Relaxed structures: amorphous SiO2/HfO2 with an oxide layer of 50% P and 50% Sc

Each slab has the added oxide between SiO2 below and HfO2 above. Learned potentials melted, quenched and relaxed it. DFT then relaxed only its middle, for up to 12 steps.

A slab (Hf24O112P4Sc4Si24), relaxed in r2SCAN:
168
Lattice="10.5 0 0 0 10.5 0 0 0 30" pbc="T T F"
O 8.393 4.509 5.44
O 8.244 7.063 5.43
O 7.973 9.884 5.514
O 0.347 5.81 5.651
O 7.394 2.097 5.782
O 5.726 4.216 5.915
O 3.001 4.612 5.944
Si 9.213 5.822 5.966
O 9.852 1.128 6.118
Si 7.237 3.66 6.218
Si 8.248 0.815 6.29
Si 8.273 8.459 6.271
O 0.649 3.451 6.362
Si 1.443 4.853 6.454
O 4.195 2.248 6.551
Si 4.308 3.884 6.638
O 9.821 8.393 6.708
Si 0.405 1.994 6.998
O 1.873 1.411 7.249
O 1.326 9.439 7.518
Si 3.43 1.327 7.639
O 9.158 5.789 7.593
O 7.431 8.527 7.687
O 3.8 10.243 7.743
O 7.784 0.582 7.844
O 7.485 3.846 7.831
O 1.698 5.361 7.985
Si 0.031 8.687 8.111
O 4.382 4.26 8.242
O 3.086 7.684 8.305
O 10.147 2.132 8.394
Si 2.68 9.255 8.366
Si 8.338 4.94 8.689
Si 7.905 9.722 8.725
Si 1.965 6.646 8.924
O 0.535 7.417 8.981
O 3.798 1.893 9.111
O 9.495 9.501 9.055
O 7.346 5.919 9.508
Si 4.409 3.31 9.59
O 9.316 4.21 9.732
Si 9.945 2.723 9.879
O 2.2 9.636 9.852
O 7.042 9.682 10.081
O 2.436 6.384 10.44
O 5.783 3.088 10.451
O 0.875 2.888 10.637
O 8.944 1.78 10.727
O 3.483 4.078 10.664
O 5.116 6.224 10.923
Si 6.754 6.132 10.991
Si 3.62 5.605 11.182
Si 2.366 9.879 11.425
O 2.521 0.992 11.597
O 7.416 7.516 11.585
Si 7.337 9.147 11.583
O 3.77 9.141 11.785
O 7.125 4.825 11.896
Si 1.423 2.114 11.955
Si 6.371 3.367 11.962
O 8.618 10.033 12.15
Si 8.724 1.291 12.322
O 0.077 1.258 12.433
O 1.204 9.285 12.368
O 7.283 2.147 12.463
O 6.198 9.55 12.63
O 3.378 5.577 12.787
O 5.168 3.599 13.092
Si 4.666 9.479 13.064
O 1.707 2.932 13.293
Sc 10.396 9.985 13.591
O 4.193 0.295 13.797
Si 4.374 4.814 13.786
O 8.992 1.181 14.014
O 4.453 8.182 14.097
O 5.526 5.928 14.238
Sc 0.11 2.407 14.473
O 9.943 4.315 14.528
O 1.258 0.563 14.863
P 5.324 7.278 14.987
O 8.733 6.454 15.11
O 3.507 4.49 15.152
O 6.649 7.953 15.219
Sc 3.309 0.713 15.42
P 9.246 5.096 15.608
O 9.953 9.192 15.649
O 8.06 4.252 16.147
O 4.589 6.977 16.272
Hf 8.392 8.096 16.269
O 5.076 10.232 16.357
O 6.649 1.684 16.482
O 3.232 2.452 16.534
P 3.834 3.837 16.539
O 10.381 2.011 16.556
Hf 0.61 0.054 16.698
O 5.334 3.869 16.657
O 10.192 5.426 16.778
O 7.546 9.866 16.881
O 2.532 10.043 16.884
P 6.358 0.3 16.982
Hf 7.091 3.353 17.64
O 3.315 4.717 17.723
O 8.463 7.382 18.105
Sc 4.104 9.452 18.143
Hf 4.758 6.404 18.272
O 5.911 0.339 18.509
O 0.878 0.918 18.523
Hf 10.123 2.614 18.531
O 6.401 5.237 18.529
O 3.206 7.71 18.503
O 0.544 7.828 18.538
O 8.303 1.699 18.587
O 5.814 8.054 18.607
Hf 10.151 6.059 18.73
O 8.684 4.176 18.759
O 0.813 4.322 18.891
O 6.473 2.88 19.849
O 3.112 9.986 19.773
Hf 2.567 4.506 19.872
Hf 1.876 8.183 19.943
Hf 7.42 8.179 19.878
O 2.965 2.605 19.973
O 8.542 9.903 20.012
Hf 7.11 0.88 20.091
O 4.155 5.811 20.128
Hf 1.755 0.942 20.285
Hf 7.304 4.793 20.257
O 9.015 5.993 20.413
O 0.04 2.231 20.533
O 1.21 6.339 20.6
O 0.691 9.694 20.62
O 6.217 9.429 20.932
O 6.607 6.698 21.253
O 8.771 8.009 21.652
O 8.251 3.816 21.777
O 3.142 4.354 21.874
Hf 9.568 9.884 21.948
O 3.16 0.975 22.034
O 5.773 0.973 21.983
O 8.48 1.077 22.012
O 5.671 4.42 21.993
O 3.21 7.824 21.998
O 0.388 4.447 22.217
Hf 10.219 6.444 22.2
Hf 4.65 2.701 22.37
Hf 4.756 6.234 22.4
O 0.46 0.788 22.541
Hf 9.818 2.645 22.477
O 0.482 8.392 22.747
Hf 4.557 9.914 22.712
Hf 7.331 7.656 23.071
O 5.356 8.183 23.201
Hf 7.242 4.348 23.395
O 8.635 6.08 23.407
Hf 7.11 1.034 23.548
Hf 1.936 4.45 23.519
O 8.07 9.555 23.51
Hf 2.036 1.171 23.68
Hf 2.176 7.797 23.656
O 3.283 2.771 23.91
O 6.004 2.787 23.878
O 6.205 6.022 23.897
O 3.361 6.062 23.919
O 8.479 2.704 24.029
O 0.907 6.206 23.961
O 0.805 2.78 24.082
O 2.737 9.752 24.105
O 5.494 0.091 24.287

A slab (Hf24O112P4Sc4Si24), relaxed in r2SCAN:
168
Lattice="10.5 0 0 0 10.5 0 0 0 30" pbc="T T F"
O 4.413 2.258 5.456
O 3.94 5.146 5.506
O 2.058 3.404 5.645
O 4.41 7.723 5.76
O 5.436 10.142 5.847
O 2.868 0.084 5.917
O 1.858 6.798 5.915
Si 3.628 3.621 5.99
O 9.622 7.086 5.964
O 7.02 7.79 6.122
Si 4.308 0.776 6.205
O 0.536 1.276 6.153
Si 3.434 6.524 6.242
O 0.703 9.109 6.334
Si 5.616 8.594 6.411
O 10.113 3.799 6.485
Si 0.883 2.815 6.574
O 7.891 5.193 6.595
Si 0.564 7.515 6.592
Si 8.194 6.815 6.715
Si 1.424 10.497 6.653
O 8.135 2.381 7.306
Si 8.693 3.921 7.259
O 3.928 3.719 7.579
O 4.317 1.161 7.796
O 3.536 6.479 7.852
O 5.439 8.671 8.028
O 1.507 2.741 8.09
O 0.491 7.145 8.188
O 1.609 0.13 8.275
O 6.822 0.281 8.324
O 8.406 7.182 8.296
Si 4.563 2.6 8.533
Si 7.302 1.797 8.591
O 6.127 2.892 8.631
O 8.848 4.271 8.819
Si 1.221 1.483 9.077
O 10.09 1.532 9.168
Si 9.74 7.282 9.235
Si 6.03 9.64 9.178
Si 3.691 6.478 9.46
O 5.287 6.42 9.834
O 9.693 8.767 9.874
O 3.994 2.79 10.015
O 7.809 1.755 10.142
O 3.005 5.192 10.208
O 2.98 7.802 10.155
O 6.977 8.823 10.196
O 4.947 10.372 10.166
Si 8.982 4.698 10.354
O 9.832 6.102 10.356
O 1.713 1.424 10.6
Si 9.354 1.845 10.559
O 7.5 5.042 10.841
Si 3.785 4.029 11.035
O 9.619 3.371 11.114
Si 6.117 5.804 11.115
Si 9.804 9.378 11.361
O 9.773 0.546 11.524
Si 2.416 8.336 11.575
O 0.915 9.051 11.609
O 5.125 4.667 11.683
Si 7.007 8.554 11.804
Si 4.731 10.412 11.775
O 3.24 9.717 12.027
O 6.492 7.051 12.088
O 8.572 8.792 12.235
O 3.046 3.362 12.323
Sc 1.46 0.607 12.411
O 4.641 1.406 12.386
O 5.943 9.593 12.466
O 2.49 7.218 12.687
P 3.754 2.355 13.335
O 0.3 6.001 13.61
O 2.597 1.462 13.789
O 0.385 10.215 13.842
Si 1.662 6.715 14.036
O 4.559 3.043 14.339
O 8.37 3.716 14.417
O 2.634 5.818 14.907
O 1.283 8.112 14.864
Sc 9.657 5.165 14.972
P 0.469 9.402 15.134
O 6.741 1.918 15.352
O 9.5 8.991 15.433
P 7.852 2.897 15.628
O 8.5 6.696 15.56
O 7.139 8.772 15.947
P 8.451 8.061 16.244
O 9.081 2.268 16.287
O 0.406 4.491 16.339
O 1.044 10.195 16.256
O 3.785 9.426 16.439
O 3.073 2.704 16.544
Sc 5.189 2.774 16.567
O 7.215 3.938 16.635
Hf 2.713 4.74 16.579
O 4.708 4.807 16.793
Hf 2.753 0.667 17.028
Hf 5.586 9.329 17.241
O 4.846 0.885 17.285
O 8.88 7.969 17.675
Hf 10.111 3.25 17.81
O 1.003 1.971 18.01
Hf 6.375 5.445 17.961
O 5.953 7.386 17.968
O 2.121 5.822 18.088
O 6.936 0.06 18.385
O 5.326 2.851 18.759
O 2.81 0.589 18.928
O 8.229 5.53 18.852
O 8.615 2.588 19.015
O 4.806 9.297 19.237
Hf 5.034 0.846 19.393
O 5.078 5.526 19.431
O 0.317 4.002 19.611
Hf 8.355 0.673 19.718
Hf 8.739 7.49 19.808
O 9.105 9.379 19.847
Hf 1.67 2.153 20.006
Hf 1.674 5.634 19.969
Hf 5.042 7.496 20.066
O 2.812 4.006 20.157
Hf 4.889 3.751 20.47
Sc 8.607 4.082 20.466
O 10.437 1.364 20.637
O 10.347 6.537 20.563
O 6.925 7.163 20.647
O 6.678 1.143 20.688
O 3.694 1.743 20.731
O 3.248 6.779 20.672
O 6.787 4.179 20.814
O 1.616 2.775 22.296
O 5.118 2.773 22.294
O 8.618 2.773 22.294
O 1.617 8.026 22.304
O 5.116 8.024 22.298
O 8.622 8.022 22.301
O 1.619 0.248 22.493
O 5.12 0.247 22.491
O 8.623 0.246 22.494
O 1.619 5.5 22.496
O 5.118 5.499 22.495
O 8.621 5.497 22.494
Hf 3.369 1.362 22.779
Hf 6.872 1.36 22.778
Hf 10.37 1.362 22.78
Hf 3.369 6.614 22.787
Hf 6.87 6.611 22.785
Hf 10.369 6.614 22.788
Hf 1.618 4.026 23.882
Hf 5.119 4.024 23.88
Hf 8.619 4.024 23.88
Hf 1.619 9.278 23.886
Hf 5.12 9.277 23.883
Hf 8.621 9.276 23.884
O 3.371 2.731 24.25
O 6.869 2.732 24.248
O 10.366 2.73 24.253
O 3.368 5.172 24.31
O 6.869 5.172 24.308
O 10.369 5.171 24.31
O 3.375 7.982 24.258
O 6.867 7.983 24.253
O 10.367 7.981 24.262
O 3.369 10.424 24.306
O 6.871 10.424 24.305
O 10.372 10.423 24.309

A slab (Hf24O112P4Sc4Si24), relaxed in r2SCAN:
168
Lattice="10.5 0 0 0 10.5 0 0 0 30" pbc="T T F"
O 0.461 9.756 5.4
O 0.655 1.933 5.505
O 9.621 7.134 5.595
O 3.019 0.403 5.833
O 9.746 4.379 5.899
Si 1.363 0.512 6.009
Si 9.87 8.713 6.094
O 8.379 9.39 6.083
Si 10.28 2.947 6.49
Si 9.252 5.818 6.543
O 5.738 10.232 6.513
O 7.651 5.815 6.948
Si 4.124 10.233 6.89
O 8.962 2.128 7.028
O 4.944 6.432 7.026
O 3.642 8.702 6.951
Si 7.14 9.61 7.141
O 2.16 6.698 7.489
O 0.056 8.493 7.546
O 1.25 0.537 7.626
Si 6.43 6.566 7.741
Si 3.674 7.267 7.662
O 0.745 3.134 7.806
O 6.796 8.162 7.804
O 10.139 5.967 7.899
Si 0.728 7.141 8.142
O 7.773 0.113 8.254
O 4.055 0.388 8.384
Si 8.644 1.46 8.48
Si 0.999 1.764 8.662
O 10.055 1.328 9.309
O 6.143 5.999 9.263
O 3.961 7.389 9.257
O 7.735 2.408 9.415
O 1.201 7.416 9.65
O 2.224 1.881 9.654
Si 3.614 1.049 9.804
O 4.793 2.109 10.074
Si 5.187 6.968 10.22
O 8.766 4.482 10.589
Si 7.938 3.135 10.832
O 5.96 8.285 10.799
O 3.345 0.215 11.221
O 8.125 7.012 11.163
Si 0.808 7.49 11.185
O 0.028 8.906 11.299
Si 5.105 2.74 11.523
O 6.503 3.501 11.453
O 0.006 6.144 11.5
O 4.632 6.208 11.503
Si 8.959 5.714 11.608
O 3.926 3.775 11.901
Si 7.151 8.099 11.895
O 8.649 2.222 11.95
O 8.046 9.474 12.077
O 2.005 7.517 12.32
Si 9.609 9.468 12.479
O 5.024 1.558 12.63
Si 4.353 5.133 12.672
Si 3.621 0.731 12.764
O 10.112 0.391 13.006
O 8.571 5.269 13.107
Si 9.229 1.713 13.332
O 6.702 7.577 13.328
O 3.012 5.545 13.525
O 2.483 1.526 13.579
O 5.529 4.939 13.711
P 2.041 6.795 13.723
O 9.871 8.376 13.687
O 4.04 9.96 13.767
O 10.226 2.807 14.02
O 0.692 6.201 14.106
O 8.048 1.19 14.321
Sc 7.007 5.967 14.416
Sc 9.81 4.8 14.697
O 2.582 7.757 14.774
O 6.167 9.746 14.994
Hf 1.493 2.395 15.152
P 9.545 8.214 15.203
P 4.671 10.131 15.165
Si 7.532 0.107 15.396
O 4.806 1.187 15.397
O 8.866 6.874 15.396
O 8.119 4.332 15.586
O 8.6 9.395 15.565
O 0.742 4.166 16.087
O 0.273 8.396 16.059
O 0.769 0.984 16.156
O 3.204 2.782 16.31
O 3.945 9.455 16.277
O 5.705 3.253 16.435
O 6.225 6.067 16.383
P 4.599 2.254 16.581
O 7.287 0.796 16.808
Hf 2.122 7.878 16.869
O 3.609 6.537 17.072
Hf 7.225 4.434 17.289
Si 5.115 6.396 17.532
O 4.803 1.486 17.902
Hf 0.419 4.706 18.04
Sc 0.432 0.825 18.082
O 8.742 5.582 18.121
O 1.019 6.763 18.221
O 10.13 2.751 18.278
O 2.228 9.267 18.332
O 5.575 7.651 18.413
O 5.496 5.083 18.497
Hf 6.881 1.025 18.709
O 2.162 1.395 18.686
O 8.976 0.446 18.852
O 7.333 3.024 18.933
O 1.892 4.131 19.031
Sc 3.612 0.041 19.12
O 5.734 10.117 19.475
Hf 8.967 6.406 19.935
O 7.968 8.415 19.965
Hf 9.182 2.657 20.078
Hf 1.794 8.085 20.123
O 9.716 4.532 20.203
Hf 2.268 2.631 20.291
Hf 5.597 8.258 20.254
O 3.669 8.907 20.398
O 0.467 9.481 20.373
Hf 5.319 4.849 20.509
Hf 9.047 9.892 20.596
O 3.829 3.797 20.71
O 4.272 6.513 20.726
O 7.711 1.134 20.802
O 3.651 1.198 20.756
O 0.305 1.647 20.769
O 7.132 6.173 20.776
O 0.309 6.804 20.783
O 2.098 2.723 22.416
O 5.6 2.724 22.417
O 9.101 2.722 22.419
O 2.101 7.974 22.414
O 5.603 7.975 22.413
O 9.103 7.975 22.413
O 2.1 0.196 22.609
O 5.602 0.198 22.611
O 9.1 0.195 22.613
O 2.101 5.447 22.612
O 5.598 5.446 22.611
O 9.098 5.447 22.613
Hf 0.35 1.31 22.901
Hf 3.851 1.311 22.898
Hf 7.352 1.312 22.902
Hf 0.349 6.56 22.897
Hf 3.85 6.562 22.898
Hf 7.348 6.561 22.899
Hf 2.099 3.974 24.001
Hf 5.598 3.974 24.001
Hf 9.099 3.974 24.003
Hf 2.1 9.225 23.999
Hf 5.601 9.225 23.999
Hf 9.1 9.222 24
O 0.35 2.679 24.374
O 3.849 2.678 24.371
O 7.351 2.68 24.374
O 0.349 5.12 24.424
O 3.849 5.12 24.426
O 7.346 5.12 24.427
O 0.349 7.929 24.368
O 3.852 7.93 24.369
O 7.35 7.929 24.37
O 0.351 10.37 24.426
O 3.849 10.37 24.423
O 7.349 10.371 24.428

A slab (Hf24O112P4Sc4Si24), relaxed in r2SCAN:
168
Lattice="10.5 0 0 0 10.5 0 0 0 30" pbc="T T F"
O 3.448 8.718 5.404
O 6.03 9.548 5.534
O 0.634 7.739 5.559
O 8.596 8.468 5.892
O 4.009 0.845 6
Si 2.166 7.961 6.13
Si 4.506 9.771 6.115
O 7.993 0.663 6.165
O 9.42 3.087 6.284
Si 7.485 9.611 6.306
O 9.349 5.873 6.375
O 2.666 6.396 6.356
Si 9.773 7.464 6.448
O 10.472 0.589 6.55
O 3.148 3.468 6.468
Si 9.185 1.55 6.843
Si 3.411 1.947 7.063
Si 9.834 4.478 7.089
Si 2.521 4.906 7.064
O 0.948 4.583 7.238
O 1.863 9.152 7.244
Si 1.078 0.036 7.605
O 2.069 1.305 7.721
O 4.611 9.432 7.713
O 7.209 9.273 7.869
O 10.144 7.732 8.025
O 8.902 1.745 8.444
O 4.399 2.02 8.36
O 3.348 5.159 8.421
O 9.188 4.302 8.578
Si 5.838 8.989 8.667
O 0.243 10.16 8.945
O 5.655 7.423 9.056
Si 8.588 3.047 9.362
O 7.973 6.659 9.556
Si 9.563 7.076 9.555
Si 4.382 1.079 9.694
O 7.024 3.244 9.752
Si 3.725 5.91 9.888
O 5.257 9.984 9.919
O 2.927 0.561 10.089
O 3.508 7.581 10.237
O 0.076 5.951 10.269
O 5.248 5.536 10.388
Si 6.504 6.676 10.427
O 9.582 8.405 10.476
Si 10.456 9.741 10.484
O 9.427 2.84 10.708
O 4.957 1.975 10.864
O 2.583 5.338 10.869
Si 4.513 8.616 10.992
Si 6.423 2.595 11.149
O 1.33 9.43 11.288
O 9.784 0.355 11.425
O 7.4 1.303 11.397
O 5.91 7.979 11.403
Si 1.085 5.342 11.485
Si 2.5 10.473 11.556
Si 8.95 1.679 11.758
O 7.365 6.158 11.859
O 1.123 3.736 12.076
O 3.775 9.576 12.052
O 6.398 3.524 12.427
O 2.098 1.228 12.457
O 0.785 6.169 12.814
Si 1.916 2.724 13.043
O 9.023 2.385 13.183
P 7.598 6.762 13.254
O 8.288 8.105 13.338
O 3.298 3.242 13.653
Sc 7.747 3.702 13.785
O 8.527 5.669 13.913
O 6.294 6.85 14.068
O 0.994 2.397 14.438
O 9.955 0.288 14.551
Sc 0.062 6.121 14.618
Sc 8.736 9.236 14.996
Si 4.148 3.223 15.068
O 5.029 4.574 15.113
P 0.581 1.056 15.187
O 5.129 1.951 15.225
O 10.404 7.935 15.251
O 1.742 0.119 15.444
O 7.619 3.037 15.642
O 1.823 5.445 15.63
O 7.315 10.411 15.568
Hf 5.618 6.334 15.898
O 9.956 4.543 16.154
O 3.044 3.119 16.289
Hf 6.619 1.455 16.419
O 0.147 1.712 16.534
O 7.35 5.803 16.543
Sc 0.985 9.031 16.558
Hf 1.195 3.643 16.696
O 2.393 7.767 16.818
Si 2.481 6.192 16.923
O 5.171 8.014 16.857
Hf 8.251 4.202 17.152
O 9.291 9.111 17.182
O 3.985 5.624 17.272
O 5.358 0.768 17.909
O 8.351 2.003 18
O 6.29 3.366 18.063
O 1.565 5.562 18.14
O 7.078 9.232 18.389
O 1.188 10.064 18.364
O 0.996 2.851 18.533
P 8.567 8.962 18.555
Hf 10.164 1.154 18.749
O 5.948 6.33 18.739
Hf 5.239 8.324 18.777
Hf 4.968 4.599 18.851
O 8.745 7.531 19.133
O 8.419 4.63 19.196
P 4.885 1.065 19.305
O 3.942 2.287 19.365
O 3.328 7.815 19.545
O 9.199 9.991 19.483
O 4.143 10.26 19.714
Hf 7.646 2.829 19.902
Hf 2.118 9.584 20.04
O 3.377 4.695 20.05
Hf 1.986 6.271 20.085
Hf 7.439 6.317 20.136
Hf 2.102 2.999 20.182
O 6.055 1.331 20.29
O 9.351 2.04 20.283
O 1.335 1.038 20.49
O 6.237 4.503 20.558
O 0.921 4.587 20.643
O 6.216 7.885 20.593
O 0.978 7.998 20.57
O 2.192 2.807 22.237
O 7.442 2.797 22.238
O 2.195 6.295 22.232
O 7.444 6.299 22.235
O 2.194 9.798 22.236
O 7.445 9.793 22.237
O 4.917 2.796 22.431
O 10.165 2.801 22.428
O 4.919 6.296 22.428
O 10.168 6.299 22.425
O 4.919 9.795 22.428
O 10.17 9.802 22.43
Hf 6.034 1.046 22.721
Hf 0.783 1.052 22.721
Hf 6.034 4.548 22.72
Hf 0.786 4.55 22.718
Hf 0.786 8.048 22.716
Hf 6.037 8.046 22.721
Hf 3.449 2.798 23.819
Hf 8.699 2.798 23.821
Hf 3.45 6.296 23.816
Hf 8.702 6.297 23.818
Hf 3.45 9.795 23.818
Hf 8.7 9.796 23.82
O 4.596 1.044 24.244
O 7.406 1.047 24.191
O 9.847 1.049 24.246
O 2.156 1.054 24.19
O 4.599 4.546 24.244
O 9.85 4.548 24.244
O 2.157 4.554 24.194
O 7.408 4.551 24.191
O 2.158 8.047 24.188
O 4.599 8.046 24.244
O 7.409 8.048 24.194
O 9.85 8.047 24.241

A slab (Hf24O112P4Sc4Si24), relaxed in r2SCAN:
168
Lattice="10.5 0 0 0 10.5 0 0 0 29" pbc="T T F"
O 6.463 9.793 5.013
O 0.962 0.732 5.067
O 8.982 10.395 5.074
O 3.79 0.089 5.295
O 9.45 2.54 5.315
O 8.366 7.775 5.251
O 7.145 3.904 5.394
O 9.337 5.275 5.624
Si 7.912 9.303 5.592
Si 9.97 1.032 5.674
O 4.889 5.607 5.697
O 4.597 8.189 5.741
Si 2.286 0.317 5.931
O 4.737 3.018 5.937
Si 5.062 9.721 5.851
Si 8.681 3.822 5.962
Si 5.747 4.28 6.129
Si 9.066 6.73 6.306
Si 4.341 6.861 6.602
O 0.046 7.358 6.636
O 1.889 9.407 6.642
O 2.49 1.681 6.804
O 2.732 6.909 6.947
Si 3.699 2.698 7.127
Si 1.471 7.931 7.2
O 7.829 9.237 7.226
O 9.979 0.842 7.29
O 5.452 10.163 7.39
O 8.748 3.639 7.582
O 8.011 6.479 7.566
O 3.157 4.156 7.667
O 6.177 4.528 7.68
O 5.326 6.929 7.912
O 4.516 2.015 8.346
O 0.675 4.201 8.306
Si 6.609 5.971 8.286
Si 6.807 9.943 8.28
O 7.667 0.761 8.699
Si 9.3 0.871 8.797
Si 9.726 3.71 8.846
O 1.33 7.977 8.805
Si 2.209 4.26 8.971
O 9.798 2.239 9.474
O 6.113 9.227 9.54
O 2.526 5.704 9.665
Si 4.094 2.053 9.914
O 2.65 2.937 9.89
O 6.849 6.009 9.862
O 9.1 4.612 10.003
Si 2.208 7.288 9.98
O 9.702 10.314 9.982
O 3.518 8.272 10.184
O 4.159 0.443 10.396
Si 4.738 9.37 10.443
O 5.098 2.975 10.793
Si 7.983 5.405 10.851
O 1.166 7.171 11.226
O 8.898 6.63 11.421
Si 9.666 10.46 11.626
O 5.411 8.904 11.822
O 7.135 4.446 11.855
Si 10.231 7.388 11.932
O 8.079 0.252 12.111
O 10.057 8.967 12.132
Si 5.833 3.465 12.175
O 0.048 1.078 12.327
O 6.472 2.016 12.653
Si 6.303 8.672 13.14
P 7.217 0.85 13.273
O 4.849 4 13.291
O 10.415 6.694 13.431
O 7.821 8.284 13.459
O 5.441 7.374 13.735
O 6.191 10.271 13.701
Sc 0.721 1.546 14.144
O 1.86 10.249 14.231
O 1.94 5.181 14.278
O 8 1.335 14.451
P 1.025 6.319 14.52
O 1.943 7.648 14.467
O 2.379 2.4 14.711
Sc 3.806 3.872 15
P 1.757 9.055 15.188
P 5.729 7.091 15.253
Hf 8.805 7.904 15.312
O 7.216 6.691 15.428
O 9.986 1.696 15.696
O 4.757 2.266 15.744
O 4.9 5.911 15.736
O 0.074 6.264 15.714
O 0.318 9.013 15.729
O 8.369 9.716 15.727
Sc 3.257 0.876 15.841
O 5.454 8.488 15.822
Si 8.601 0.809 16.102
O 2.858 9.23 16.18
O 7.332 1.296 17.049
O 1.84 0.943 17.262
O 9.124 7.619 17.404
O 1.386 4.048 17.491
O 4.041 4.038 17.508
O 4.451 0.432 17.583
O 9.514 0.393 17.62
O 9.366 4.034 17.643
O 6.587 4.073 17.572
Hf 5.454 2.399 17.716
Sc 0.24 2.359 17.822
O 3.98 7.346 17.809
O 1.174 7.447 17.768
O 6.462 7.359 17.808
Hf 0.173 5.627 17.888
Hf 5.217 8.987 17.867
Hf 0.099 9.157 17.974
Hf 5.349 5.67 18.059
O 6.867 9.474 18.982
Hf 2.844 0.618 19.085
Hf 8.037 0.648 19.109
Hf 2.709 3.954 19.113
Hf 7.994 3.973 19.1
Hf 7.943 7.471 19.137
Hf 2.617 7.477 19.206
O 1.603 9.433 19.234
O 6.804 2.213 19.34
O 1.602 2.239 19.402
O 4.172 2.277 19.445
O 1.568 5.664 19.422
O 9.381 2.239 19.545
O 6.864 5.678 19.495
O 9.384 5.864 19.506
O 4.099 5.633 19.643
O 9.376 9.146 19.577
O 4.085 9.232 19.579
O 8.229 0.501 21.237
O 8.229 3.997 21.237
O 8.231 7.495 21.234
O 2.976 0.496 21.251
O 2.976 3.985 21.258
O 2.979 7.483 21.25
O 0.254 0.497 21.446
O 5.499 0.497 21.434
O 0.254 3.995 21.449
O 5.501 3.995 21.44
O 0.257 7.498 21.441
O 5.503 7.494 21.43
Hf 4.381 2.245 21.736
Hf 9.638 2.248 21.729
Hf 4.384 5.743 21.735
Hf 9.639 5.747 21.725
Hf 4.386 9.244 21.728
Hf 9.641 9.247 21.726
Hf 1.721 0.493 22.837
Hf 6.97 0.498 22.819
Hf 1.719 3.992 22.842
Hf 6.973 3.998 22.822
Hf 1.721 7.493 22.835
Hf 6.972 7.497 22.817
O 3.012 2.238 23.215
O 8.26 2.251 23.194
O 3.011 5.742 23.21
O 8.261 5.751 23.189
O 3.013 9.239 23.198
O 5.821 9.247 23.249
O 8.26 9.248 23.186
O 0.569 2.245 23.266
O 5.821 2.247 23.256
O 0.569 5.748 23.262
O 5.821 5.75 23.256
O 0.57 9.245 23.263
